Relaxed structures: Na4H3F

Films of Na4H3F with (110) faces were cut to different thicknesses. Each has the bulk's composition, and bare surfaces. Indices refer to the conventional cell of the ordered crystal (P4/mmm). On the cubic axes of the simpler crystal in which H and F aren't told apart, (110) is of the type {100}. The in-plane lattice was held at the bulk's, and all atoms relaxed.

Na4H3F (P4/mmm), relaxed in PBE (GPAW):
{"group": "P4/mmm", "cell": {"a": 3.385, "c": 9.571}, "sites": [["F", "1d", 0.5, 0.5, 0.5], ["H", "1c", 0.5, 0.5, 0], ["H", "2g", 0, 0, 0.2519], ["Na", "1a", 0, 0, 0], ["Na", "1b", 0, 0, 0.5], ["Na", "2h", 0.5, 0.5, 0.2534]]}

The (110) surface of Na4H3F (P4/mmm), 4.8 Å film, relaxed in PBE (GPAW):
16
Lattice="9.5709 0 0 0 4.7871 0 0 0 15.3947" pbc="T T F"
H 0 0 6.483
Na 2.444 0 6.496
F 4.785 0 6.527
Na 7.126 0 6.496
Na 0 2.394 6.51
H 2.419 2.394 6.459
Na 4.785 2.394 6.541
H 7.152 2.394 6.459
Na 0 0 8.885
H 2.419 0 8.936
Na 4.785 0 8.854
H 7.152 0 8.936
H 0 2.394 8.912
Na 2.444 2.394 8.899
F 4.785 2.394 8.867
Na 7.126 2.394 8.899

The (110) surface of Na4H3F (P4/mmm), 7.2 Å film, relaxed in PBE (GPAW):
24
Lattice="9.5709 0 0 0 4.7871 0 0 0 17.7893" pbc="T T F"
H 0 0 6.457
Na 2.447 0 6.49
Na 7.124 0 6.49
Na 0 2.394 6.483
H 2.424 2.394 6.453
H 7.146 2.394 6.453
F 4.785 0 6.552
Na 4.785 2.394 6.555
Na 0 0 8.895
H 2.395 0 8.895
Na 4.785 0 8.895
H 7.176 0 8.895
H 0 2.394 8.895
Na 2.415 2.394 8.895
F 4.785 2.394 8.895
Na 7.156 2.394 8.895
F 4.785 0 11.237
Na 4.785 2.394 11.234
H 0 0 11.332
Na 2.447 0 11.299
Na 7.124 0 11.299
Na 0 2.394 11.306
H 2.424 2.394 11.336
H 7.146 2.394 11.336

The (110) surface of Na4H3F (P4/mmm), 9.6 Å film, relaxed in PBE (GPAW):
32
Lattice="9.5709 0 0 0 4.7871 0 0 0 20.184" pbc="T T F"
H 0 0 6.443
H 2.428 2.394 6.449
H 7.142 2.394 6.449
Na 2.45 0 6.485
Na 7.121 0 6.485
Na 0 2.394 6.472
F 4.785 0 6.56
Na 4.785 2.394 6.566
Na 0 0 8.873
H 2.398 0 8.89
Na 4.785 0 8.905
H 7.173 0 8.89
H 0 2.394 8.874
Na 2.415 2.394 8.89
F 4.785 2.394 8.912
Na 7.156 2.394 8.89
H 0 0 11.31
Na 2.415 0 11.294
F 4.785 0 11.272
Na 7.156 0 11.294
Na 0 2.394 11.311
H 2.398 2.394 11.294
Na 4.785 2.394 11.278
H 7.173 2.394 11.294
Na 4.785 0 13.618
F 4.785 2.394 13.623
Na 0 0 13.712
H 2.428 0 13.735
H 7.142 0 13.735
H 0 2.394 13.741
Na 2.45 2.394 13.699
Na 7.121 2.394 13.699

The (110) surface of Na4H3F (P4/mmm), 12.0 Å film, relaxed in PBE (GPAW):
40
Lattice="9.5709 0 0 0 4.7871 0 0 0 22.5786" pbc="T T F"
H 0 0 6.439
H 2.429 2.394 6.447
H 7.141 2.394 6.447
Na 2.451 0 6.482
Na 7.119 0 6.482
Na 0 2.394 6.467
F 4.785 0 6.558
Na 4.785 2.394 6.565
Na 0 0 8.866
H 2.401 0 8.887
Na 4.785 0 8.909
H 7.17 0 8.887
H 0 2.394 8.866
Na 2.418 2.394 8.886
F 4.785 2.394 8.915
Na 7.153 2.394 8.886
H 0 0 11.289
Na 2.417 0 11.289
F 4.785 0 11.289
Na 7.153 0 11.289
Na 0 2.394 11.289
H 2.403 2.394 11.289
Na 4.785 2.394 11.289
H 7.168 2.394 11.289
Na 0 0 13.712
H 2.401 0 13.692
Na 4.785 0 13.67
H 7.17 0 13.692
H 0 2.394 13.713
Na 2.418 2.394 13.693
F 4.785 2.394 13.663
Na 7.153 2.394 13.693
F 4.785 0 16.02
Na 4.785 2.394 16.014
H 0 0 16.14
Na 2.451 0 16.096
Na 7.119 0 16.096
Na 0 2.394 16.111
H 2.429 2.394 16.132
H 7.141 2.394 16.132
